Relaxed surfaces of CuBS2 (Pna21)

Miller indices refer to the conventional cell with roughly a = 5.8 Å, b = 7.1 Å, c = 5.5 Å. A slab's termination, or an adsorbate's site, needn't be the most stable one. Unless it was free, the lattice is the bulk crystal's, which may come from another functional.

A (010) slab (8 B, 8 Cu and 16 S atoms), relaxed in r2SCAN+rVV10:
32
Lattice="5.6227 0 0 0 5.7336 0 0 0 26.6145" pbc="T T F"
S 4.643 2.775 6.807
S 2.305 0.687 7.404
Cu 0.123 1.044 7.63
B 3.138 2.372 7.655
S 2.198 3.529 8.784
Cu 5.568 3.331 8.858
B 2.784 5.388 8.966
S 4.763 5.427 9.116
S 1.931 0.325 10.558
B 5.583 0.357 10.716
Cu 2.807 2.394 10.707
S 5.038 2.245 10.843
S 5.036 5.106 12.285
B 5.573 3.233 12.425
Cu 2.821 5.246 12.438
S 1.914 3.191 12.607
S 4.725 2.543 14.007
Cu 0.009 0.488 14.176
B 2.761 2.501 14.19
S 2.225 0.628 14.33
S 2.226 3.489 15.771
Cu 5.619 3.34 15.908
B 2.772 5.376 15.899
S 4.743 5.409 16.056
S 1.952 0.306 17.498
B 5.596 0.346 17.649
S 5.009 2.205 17.83
Cu 2.757 2.403 17.757
B 0.327 3.361 18.96
Cu 2.934 4.69 18.984
S 5.116 5.046 19.21
S 1.832 2.959 19.807

A (010) slab (8 B, 8 Cu and 16 S atoms), relaxed in r2SCAN+rVV10:
32
Lattice="5.6227 0 0 0 5.7336 0 0 0 26.5969" pbc="T T F"
S 5.147 5.062 6.79
S 1.897 3.199 7.402
Cu 3.094 5.121 7.546
B 0.105 3.666 7.731
Cu 5.582 0.329 8.792
S 4.743 2.47 8.78
B 2.766 2.546 8.974
S 2.204 0.649 9.127
S 2.223 3.503 10.56
Cu 0 3.32 10.696
B 2.758 5.375 10.692
S 4.729 5.402 10.83
S 1.917 0.321 12.271
B 5.579 0.337 12.423
Cu 2.816 2.379 12.443
S 5.03 2.21 12.597
S 5.03 5.077 14
B 5.579 3.204 14.174
Cu 2.816 5.246 14.154
S 1.917 3.188 14.325
S 4.729 2.535 15.767
Cu 0 0.453 15.901
B 2.758 2.508 15.904
S 2.223 0.636 16.037
S 2.204 3.516 17.47
B 2.766 5.413 17.623
Cu 5.582 3.195 17.805
S 4.743 5.337 17.817
B 0.105 0.799 18.866
Cu 3.094 2.254 19.051
S 1.897 0.332 19.195
S 5.147 2.195 19.807

A (120) slab (16 B, 16 Cu and 32 S atoms), relaxed in r2SCAN+rVV10:
64
Lattice="5.6227 0 0 0 13.4049 0 0 0 24.4789" pbc="T T F"
S 1.854 13.319 6.88
S 2.399 3.663 7.05
S 1.864 9.827 7.359
S 2.326 6.735 7.478
Cu 0.353 3.181 7.628
B 0.329 13.227 7.727
Cu 0.183 6.718 7.869
B 0.124 10.036 7.875
S 4.948 11.669 8.05
Cu 2.762 1.652 8.083
S 4.697 8.557 8.115
B 2.772 4.997 8.309
Cu 2.733 11.744 8.257
S 5.018 1.334 8.352
B 2.699 8.403 8.367
S 4.784 4.9 8.499
S 1.955 4.818 10.062
B 5.583 1.439 10.231
B 0.005 4.724 10.207
Cu 5.599 8.172 10.215
S 2.203 8.432 10.232
S 1.932 1.292 10.263
Cu 5.593 11.576 10.293
S 2.2 11.627 10.479
S 5.054 3.089 11.074
S 4.723 0.017 11.2
Cu 2.836 3.122 11.207
S 5.031 6.254 11.303
Cu 2.819 6.498 11.253
B 2.737 9.962 11.308
B 2.75 13.326 11.312
S 4.704 9.871 11.446
S 1.892 9.749 13.033
B 5.562 6.294 13.166
B 5.549 9.657 13.171
Cu 0.008 13.121 13.226
S 2.22 13.365 13.175
Cu 0.025 3.092 13.272
S 1.911 6.197 13.279
S 2.243 3.125 13.404
S 5.011 7.993 14
B 2.772 4.775 14.248
S 4.743 4.922 14.216
Cu 2.782 8.044 14.185
S 5.014 11.187 14.247
B 2.816 1.491 14.272
Cu 2.787 11.447 14.264
S 4.766 1.397 14.417
S 1.973 1.314 15.98
S 2.207 4.881 16.127
B 5.511 11.217 16.111
B 5.583 1.217 16.17
Cu 5.545 7.876 16.222
Cu 5.574 4.562 16.396
S 2.137 7.95 16.429
S 1.886 11.062 16.364
B 2.936 9.584 16.604
Cu 2.994 12.901 16.61
B 3.14 6.392 16.752
Cu 3.164 3.034 16.851
S 5.138 12.885 17.001
S 4.675 9.793 17.12
S 5.21 2.552 17.429
S 4.665 6.301 17.599
